Relaxed structures: amorphous Hf54Si35La11 oxynitride with 50% N

A learned potential made each cell by melting and quenching, and DFT then relaxed it at 0 K.

A cell of the glass, with its volume free (Hf21La4N30O31Si14), relaxed in r2SCAN+rVV10:
100
Lattice="10.8036 0 0 0 10.8036 0 0 0 10.8036" pbc="T T T"
Hf 5.553 6.09 0.155
N 3.67 2.241 0.645
Hf 5.696 2.803 0.714
N 4.113 9.436 0.717
Hf 6.246 9.443 0.868
N 0.63 2.338 1.017
O 7.533 5.857 1.096
N 7.875 2.66 1.182
Si 2.136 5.664 1.245
N 3.813 5.841 1.19
Si 9.268 10.287 1.243
O 0.024 9.737 1.294
O 8.365 8.91 1.359
La 2.247 0.137 1.543
O 5.732 7.613 1.5
O 6.325 0.55 1.715
N 1.649 7.239 1.693
Hf 10.517 7.698 1.79
O 5.693 4.24 2.094
Hf 3.704 7.875 2.127
Si 7.592 1.399 2.326
O 9.975 5.895 2.382
Si 1.117 3.035 2.532
N 2.013 4.532 2.619
N 8.904 0.383 2.708
La 8.107 4.516 3.022
O 2.886 9.392 3.212
Hf 4.143 4.708 3.255
N 1.978 1.805 3.49
N 10.573 3.472 3.54
O 7.16 2.216 3.635
O 3.667 6.66 3.829
Hf 0.483 5.587 3.987
O 5.894 8.447 3.966
O 0.09 7.732 4.069
Si 9.234 10.675 4.345
O 0.074 10.664 4.357
N 4.449 2.879 4.505
O 5.491 5.324 4.717
Hf 0.174 2.01 4.838
Si 3.096 1.95 4.813
N 8.419 9.271 4.842
O 6.058 0.147 4.902
Si 6.732 9.431 4.965
N 9.478 5.718 5.093
La 1.759 9.245 5.119
O 9.104 1.136 5.435
Hf 6.22 2.227 5.423
Hf 4.956 7.295 5.364
N 7.544 3.906 5.464
O 3.632 0.488 5.709
O 1.454 5.466 5.823
Hf 9.518 7.634 5.774
N 1.971 2.324 6.074
Si 9.036 4.439 6.116
Si 6.303 4.923 6.132
O 3.281 7.796 6.346
N 10.248 3.273 6.407
N 5.923 9.063 6.478
Si 5.092 10.582 6.538
N 6.278 6.472 6.737
O 0.429 8.001 6.775
O 6.049 0.96 7.211
Hf 1.344 3.911 7.228
N 5.748 3.766 7.262
O 0.659 0.045 7.378
O 8.581 5.074 7.532
Hf 9.892 1.555 7.622
Hf 2.125 6.731 7.582
O 8.678 7.964 7.619
Hf 2.441 0.889 7.729
O 3.982 10.219 7.751
O 8.825 10.612 7.875
N 3.138 4.975 8.008
Hf 6.743 7.84 8.177
O 0.414 5.652 8.327
Si 4.444 3.935 8.407
N 3.566 2.458 8.696
N 8.375 2.323 8.84
N 0.63 2.485 8.813
Hf 7.469 4.14 8.807
La 10.421 9.055 8.841
Hf 7.345 0.423 9.034
O 2.092 8.134 9.055
O 4.901 7.272 9.398
O 7.388 6.316 9.537
Hf 3.816 9.091 9.539
N 6.439 9.428 9.639
N 2.714 0.24 9.781
N 5.531 4.151 9.894
Si 10.778 5.53 9.905
O 5.626 1.244 9.992
Si 3.985 1.375 9.983
N 9.325 4.563 10.213
Hf 1.903 3.034 10.339
N 10.012 7.015 10.548
N 8.962 0.33 10.615
N 1.365 4.989 10.704
Si 8.578 6.051 10.692
Hf 9.507 2.402 10.752

A cell of the glass, with its volume free (Hf21La4N30O29Si13), relaxed in r2SCAN+rVV10:
97
Lattice="10.8008 0 0 0 10.8008 0 0 0 10.8008" pbc="T T T"
N 6.524 0.415 0.306
Hf 8.909 4.661 0.314
La 2.408 10.111 0.34
O 1.105 5.689 0.6
O 6.7 8.39 0.649
Si 5.719 9.754 0.633
N 10.792 0.298 0.824
O 3.411 4.022 1.003
O 7.292 5.615 1.049
Hf 7.387 1.987 1.114
Si 10.659 6.655 1.082
O 3.589 1.3 1.25
Hf 9.552 9.481 1.448
N 0.406 8.218 1.525
O 9.213 2.946 1.555
Hf 3.098 6.026 1.722
Si 3.023 2.707 1.936
O 5.938 2.826 2.136
O 4.912 9.869 2.083
N 1.394 2.808 2.252
O 9.895 5.692 2.254
Hf 10.562 1.693 2.362
Hf 6.792 6.937 2.448
N 4.942 6.074 2.608
O 2.783 7.868 2.643
O 7.931 8.748 2.83
O 7.01 0.655 2.949
Hf 4.989 0.936 2.923
Si 1.279 8.384 2.979
N 9.487 10.713 3.195
O 1.372 9.92 3.441
N 3.748 2.628 3.553
N 2.347 5.405 3.586
Si 7.912 10.247 3.608
Hf 5.759 4.12 3.802
N 7.282 5.628 3.944
O 0.431 7.416 4.026
Hf 1.808 3.367 4.318
Hf 9.291 5.308 4.26
N 0.321 1.85 4.501
Hf 3.997 6.628 4.529
O 8.977 3.388 4.62
Si 1.324 6.18 4.709
O 6.484 2.646 4.948
O 4.621 10.777 4.852
O 5.313 8.095 4.968
Hf 0.13 10.561 4.954
N 7.22 9.985 5.115
N 0.402 4.89 5.257
N 4.783 4.996 5.431
Si 9.863 2.375 5.546
Si 5.624 9.607 5.552
N 2.356 6.995 5.753
O 9.31 0.833 5.922
O 9.798 9.151 5.932
N 9.088 6.321 6.148
Hf 3.386 1.109 6.266
N 2.25 2.829 6.392
N 1.529 10.689 6.411
Si 6.432 2.588 6.575
La 6.703 6.342 6.615
Si 9.653 7.793 6.814
Hf 7.981 10.357 6.929
N 4.817 2.421 6.997
N 10.194 3.029 7.092
Hf 3.69 4.184 7.077
O 7.109 3.987 7.255
Hf 10.641 5.162 7.331
N 5.755 9.595 7.256
N 7.278 1.425 7.548
Si 2.491 6.956 7.452
O 4.143 6.485 7.606
O 0.129 7.284 7.643
O 8.452 8.42 7.806
Si 1.999 10.032 7.932
N 1.842 5.423 8.04
Hf 0.935 1.788 8.073
N 2.665 8.49 8.18
N 3.101 0.563 8.252
Hf 8.502 2.887 8.492
Hf 4.778 8.333 8.618
N 6.392 6.991 8.984
O 3.988 3.886 9.105
O 9.59 4.616 9.141
N 0.828 10.531 9.084
La 5.153 1.215 9.198
O 9.762 1.432 9.208
O 1.374 2.911 9.573
Hf 8.05 7.943 9.839
Hf 2.243 4.658 9.913
Si 10.244 0.057 9.994
N 4.549 9.591 10.214
N 8.998 9.74 10.249
N 7.457 3.316 10.299
La 5.583 5.155 10.28
O 3.532 6.301 10.546
N 9.41 6.801 10.773

A cell of the glass, with its volume free (Hf21La5N31O31Si14), relaxed in r2SCAN+rVV10:
102
Lattice="10.9525 0 0 0 10.9525 0 0 0 10.9525" pbc="T T T"
O 9.532 3.462 0.005
N 4.682 0.39 0.219
N 6.347 5.709 0.378
Hf 0.54 10.476 0.418
N 9.886 0.964 0.648
Hf 2.486 4.811 0.749
N 1.514 6.69 0.779
O 7.457 0.124 0.932
N 1.612 1.183 1.007
Hf 8.393 5.067 0.952
O 3.99 3.293 1.051
N 5.201 8.244 1.088
Hf 0.201 2.624 1.24
N 6.994 3.113 1.418
Hf 3.119 7.828 1.499
Hf 3.451 1.429 1.569
Hf 5.749 10.152 1.621
N 10.165 9.379 1.684
O 2.069 9.598 1.761
O 3.841 5.984 1.998
N 8.125 6.855 2.098
Hf 5.869 6.57 2.212
O 1.458 4.101 2.301
Hf 9.072 0.005 2.365
O 9.591 4.394 2.552
La 10.81 6.679 2.784
Si 6.335 3.278 2.988
N 4.088 10.831 3.015
N 7.315 9.591 3.09
N 10.726 1.689 3.224
O 5.1 2.262 3.329
O 5.715 4.788 3.274
Si 7.974 8.028 3.29
Si 2.691 9.801 3.315
N 3.213 8.197 3.568
O 8.335 1.286 3.831
O 2.809 1.971 3.864
Hf 9.446 3.128 4.116
O 6.584 7.395 4.11
La 2.756 4.607 4.237
Si 4.368 1.06 4.305
O 7.255 3.309 4.367
O 9.205 8.077 4.369
N 1.686 10.338 4.54
O 1.005 5.98 4.575
Hf 1.077 1.357 4.71
O 5.879 0.443 4.799
Hf 6.413 9.408 5.129
O 0.307 3.379 5.199
Si 3.537 7.906 5.247
O 4.232 6.419 5.295
O 8.812 4.953 5.462
Hf 7.458 1.465 5.636
La 6.377 5.349 5.631
O 3.837 0.994 5.896
N 4.482 9.244 5.858
N 2.047 8.016 6.125
Si 1.404 9.606 6.106
N 9.323 2.073 6.306
N 7.83 10.513 6.337
Hf 9.274 8.618 6.364
N 10.729 10.053 6.371
O 2.404 4.653 6.558
Si 10.715 2.968 6.731
Hf 1.187 6.309 6.749
N 7.146 8.117 6.732
Si 9.313 5.484 6.916
N 10.16 6.924 6.908
Si 3.96 10.549 6.885
O 6.503 2.829 6.99
N 0.868 1.771 7.175
N 2.32 10.376 7.353
Hf 9.788 0.391 7.659
N 10.372 4.338 7.667
O 7.904 5.749 7.777
Si 6.903 7.074 8.036
O 5.48 6.255 8.147
Hf 7.007 9.929 8.237
N 5.031 10.764 8.238
Si 1.633 0.683 8.294
Si 6.748 2.39 8.529
La 2.86 3.67 8.522
O 9.04 9.551 8.507
N 7.754 1.041 8.898
N 1.318 6.218 8.904
O 0.288 0.254 9.193
N 2.848 1.364 9.189
O 5.208 2.319 9.273
N 6.803 8.107 9.402
Si 4.376 0.783 9.527
O 7.254 3.508 9.635
Hf 10.773 4.883 9.668
O 4.04 5.082 10.137
Hf 5.118 6.995 10.098
Si 1.592 7.377 10.104
O 3.227 7.853 10.209
O 0.67 8.729 10.167
N 1.261 3.719 10.505
N 9.604 6.137 10.733
La 9.064 8.317 10.686
Hf 8.199 1.815 10.905
Hf 5.594 3.862 10.893

A cell of the glass, with its volume free (Hf21La4N30O31Si14), relaxed in r2SCAN+rVV10:
100
Lattice="10.7577 0 0 0 10.7577 0 0 0 10.7577" pbc="T T T"
N 7.596 0.977 0.225
N 6.889 7.642 0.52
O 2.98 9.449 0.492
O 3.074 1.318 0.69
N 9.431 5.978 0.674
N 8.711 3.273 0.753
Hf 6.819 9.734 1.144
Hf 5.056 6.884 1.219
O 0.427 8.038 1.158
O 0.85 1.962 1.328
Hf 7.593 5.087 1.432
N 3.803 4.68 1.468
O 8.969 9.447 1.534
Si 7.768 1.949 1.648
Hf 10.58 0.036 1.676
Hf 10.607 3.661 1.799
Si 10.499 6.7 1.801
O 5.04 8.931 1.834
N 0.928 5.431 1.978
N 2.975 7.164 2.059
O 6.838 3.21 2.347
Si 2.598 5.529 2.329
O 9.273 1.546 2.521
O 6.864 0.68 2.555
Hf 2.467 1.508 2.743
N 1.46 10.447 2.688
O 4.357 2.288 2.754
N 6.126 5.863 2.784
Hf 3.169 9.099 2.777
Si 8.9 8.659 3.03
Hf 4.997 4.126 3.185
N 9.592 7.085 3.241
O 7.313 8.762 3.247
O 9.302 4.176 3.359
N 0.971 2.9 3.635
N 3.787 0.161 3.768
O 9.763 9.725 3.924
N 3.039 4.921 3.961
Hf 5.668 1.265 4.101
Hf 9.694 2.205 4.466
N 4.236 8.209 4.491
O 1.768 8.504 4.747
Si 1.777 3.926 4.758
Hf 9.782 5.508 4.805
La 6.351 7.337 4.802
O 5.327 3.114 4.972
O 7.842 1.742 5.172
Hf 2.855 6.734 5.165
N 0.922 5.325 5.391
Hf 0.317 9.662 5.411
Hf 3.825 9.944 5.519
N 10.673 0.953 5.779
N 5.437 0.31 5.945
O 9.573 3.636 6.006
N 2.2 2.881 6.115
O 4.489 6.259 6.206
O 8.602 6.419 6.202
Si 1.331 1.44 6.609
N 7.725 8.942 6.666
N 2.126 10.639 6.698
Hf 8.082 2.448 7.042
N 10.468 8.346 7.023
La 4.666 2.769 7.182
O 6.858 3.904 7.223
O 2.159 6.836 7.209
Si 8.817 7.779 7.151
Hf 6.237 9.973 7.542
N 4.236 9.095 7.671
La 0.851 4.344 7.816
Si 0.927 7.647 8.039
Hf 4.128 6.953 8.139
Si 2.775 9.883 8.116
N 6.762 1.17 8.188
O 0.9 1.807 8.153
O 4.844 4.934 8.341
O 6.132 7.234 8.556
Hf 6.942 5.31 8.681
O 9.178 2.158 8.806
N 8.594 7.264 8.882
N 1.774 8.804 8.924
N 9.013 4.721 9.006
La 9.267 10.525 9.029
O 3.068 0.389 9.186
O 2.712 3.41 9.319
N 0.503 6.515 9.258
N 7.19 9.609 9.515
Si 9.654 6.164 9.748
Si 7.197 7.97 9.676
Si 6.347 1.259 9.872
O 5.327 2.539 9.858
Si 9.324 3.338 9.934
Hf 1.536 1.889 10.093
N 3.712 6.567 10.143
O 0.206 3.485 10.242
Hf 4.319 4.325 10.277
O 0.237 0.195 10.46
O 5.267 0.066 10.594
N 6.331 5.053 10.612
Si 3.671 0.028 10.7
Hf 2.038 7.66 10.73

A cell of the glass, with its volume free (Hf21La4N30O29Si13), relaxed in r2SCAN+rVV10:
97
Lattice="10.75 0 0 0 10.75 0 0 0 10.75" pbc="T T T"
N 1.247 7.554 0.179
N 0.56 0.212 0.337
La 10.631 2.632 0.608
N 5.094 2.07 0.9
O 8.693 4.073 1.066
Hf 3.209 8.195 1.095
Hf 5.105 10.732 1.088
O 3.049 0.616 1.186
O 9.675 8.782 1.297
N 1.734 4.168 1.374
N 8.774 0.887 1.531
Si 0.432 8.173 1.62
Si 1.508 0.138 1.725
O 5.94 5.986 1.72
La 7.129 2.627 2.08
Hf 3.255 2.582 2.199
N 3.208 6.393 2.224
O 4.689 8.963 2.187
N 1.625 9.265 2.222
La 8.534 6.413 2.35
N 1.22 1.631 2.495
N 0.216 6.899 2.746
Si 4.684 5.691 2.779
O 7.554 8.45 2.93
N 6.324 0.107 3.006
Hf 8.46 10.364 3.023
Hf 1.627 5.353 3.149
N 4.583 4.071 3.177
N 3.831 1.352 3.842
Hf 5.835 8.684 3.841
O 10.595 3.58 3.853
Si 0.984 2.344 4.002
O 7.651 3.576 4.018
O 2.267 3.419 4.087
O 5.215 6.668 4.057
Si 5.321 0.686 4.259
O 10.024 9.731 4.312
N 8.664 1.052 4.554
N 9.096 6.404 4.769
Hf 0.162 7.81 4.793
N 0.89 1.088 5.13
Si 7.718 2.367 5.14
Hf 4.31 3.259 5.103
O 4.776 10.031 5.052
N 1.162 6.053 5.225
Si 10.065 0.371 5.306
N 6.048 1.736 5.399
Hf 10.028 4.551 5.501
O 6.919 8.029 5.523
O 1.709 8.986 5.46
Hf 2.687 10.678 5.526
Si 8.33 7.265 5.991
Hf 5.736 6.222 6.067
N 5.742 4.246 6.326
O 3.204 4.523 6.344
N 8.613 3.142 6.391
O 3.354 1.857 6.477
N 9.577 8.2 6.676
N 0.515 3.687 6.848
Hf 2.348 6.217 6.933
N 9.883 0.29 7.009
N 4.222 7.094 6.996
N 7.593 6.182 7.194
Hf 5.142 1.147 7.515
O 3.348 10.229 7.476
Hf 2.305 3.266 7.721
Hf 7.174 3.865 7.731
Si 9.66 9.548 7.72
Hf 9.931 2.407 7.94
O 6.787 1.939 8.106
O 5.763 10.016 8.199
O 2.129 7.835 8.355
Hf 4.175 8.42 8.537
O 2.233 5.064 8.74
Hf 8.595 6.965 8.795
O 10.551 6.692 8.857
N 8.45 9.19 8.949
O 0.18 9.336 8.887
N 4.121 2.268 8.979
N 9.041 4.05 9
O 1.063 2.318 9.069
Si 0.815 7.852 9.312
O 6.183 7.853 9.297
Si 6.811 9.393 9.277
La 2.186 0.341 9.431
O 9.372 1.317 9.571
N 6.464 4.022 9.942
Si 4.997 3.034 10.234
Si 8.135 4.498 10.318
N 3.927 7.022 10.262
O 3.956 9.636 10.381
Hf 5.731 6.034 10.49
N 7.893 6.198 10.524
O 4.201 4.433 10.745
Hf 2.483 5.483 10.702
O 6.716 10.154 10.715
Hf 9.354 10.485 10.707

A cell of the glass, with its volume free (Hf21La5N31O31Si14), relaxed in r2SCAN+rVV10:
102
Lattice="10.8837 0 0 0 10.8837 0 0 0 10.8837" pbc="T T T"
Si 10.594 5.874 0.213
N 1.349 6.387 0.158
Hf 9.458 9.08 0.407
O 2.5 0.59 0.47
O 0.64 9.488 0.487
O 7.731 2.623 0.749
N 10.406 4.152 0.689
O 4.141 5.757 0.778
N 9.525 6.991 0.991
Hf 1.573 3.307 1.228
La 4.679 8.914 1.228
Si 2.619 6.123 1.329
N 10.771 1.628 1.401
Hf 6.116 1.439 1.522
Hf 6.29 5.135 1.876
O 2.788 7.596 1.994
Si 2.746 0.717 2.119
Hf 9.249 3.136 2.147
O 5.362 3.356 2.187
N 9.696 9.914 2.341
N 4.409 0.376 2.356
N 2.317 4.86 2.468
N 8.226 4.957 2.505
O 5.9 7.049 2.486
Si 10.692 0.407 2.613
Si 9.158 6.404 2.59
O 7.575 1.139 2.798
N 2.448 2.243 2.795
O 6.595 9.467 2.992
N 1.464 10.813 3.002
La 0.974 8.466 3.082
O 10.644 6.315 3.294
Hf 3.831 3.719 3.564
N 8.401 7.548 3.613
Si 6.767 7.926 3.57
O 3.99 8.913 3.691
N 10.386 3.377 3.941
Hf 8.323 10.344 3.871
N 10.045 0.829 4.253
Hf 4.709 10.636 4.352
O 5.139 2.236 4.592
Hf 1.531 1.398 4.663
La 0.922 5.013 4.752
N 4.602 5.209 4.835
Si 9.584 2.327 4.992
O 7.897 2.671 4.981
O 2.038 7.329 5.079
Hf 4.211 7.461 5.063
O 2.594 3.22 5.18
N 6.32 7.835 5.214
N 6.549 0.142 5.361
N 3.245 0.653 5.411
Si 6.531 1.818 5.365
O 8.644 9.441 5.657
Hf 8.492 7.219 5.758
N 1.005 9.777 5.989
O 10.58 7.443 6.145
Si 1.212 8.151 6.287
N 4.211 9.157 6.537
Hf 4.001 2.341 6.616
Si 4.915 5.175 6.552
N 9.71 2.465 6.692
N 9.122 5.44 6.712
O 1.331 1.658 6.84
O 6.187 2.49 6.824
Hf 6.445 9.403 6.839
O 4.097 6.542 6.877
O 6.479 5.208 7.017
Hf 7.99 3.756 7.129
Hf 2.597 10.503 7.115
O 0.797 4.298 7.288
O 7.925 8.025 7.487
Si 0.298 2.706 7.554
O 4.137 4.126 7.603
La 9.772 10.041 7.698
Hf 10.791 6.035 7.792
N 1.681 7.605 7.863
N 3.75 1.067 8.135
O 7.449 10.651 8.343
Hf 4.059 7.873 8.414
N 5.752 8.872 8.808
O 1.244 10.365 8.867
N 8.332 3.472 9.162
O 4.988 6.313 9.192
N 0.093 2.494 9.26
La 7.366 6.797 9.359
O 10.151 8.175 9.361
N 10.035 5.445 9.526
Si 6.617 10.056 9.668
Si 9.922 3.734 9.854
Hf 1.306 8.318 9.854
Hf 4.029 1.423 10.044
N 5.585 2.74 10.025
Hf 4.469 4.527 10.001
O 3.267 8.58 10.148
O 9.594 10.766 10.091
Si 7.096 3.411 10.313
Hf 0.467 0.665 10.408
N 2.941 3.236 10.617
O 7.508 9.02 10.678
N 5.707 0.106 10.786
N 6.592 4.976 10.809
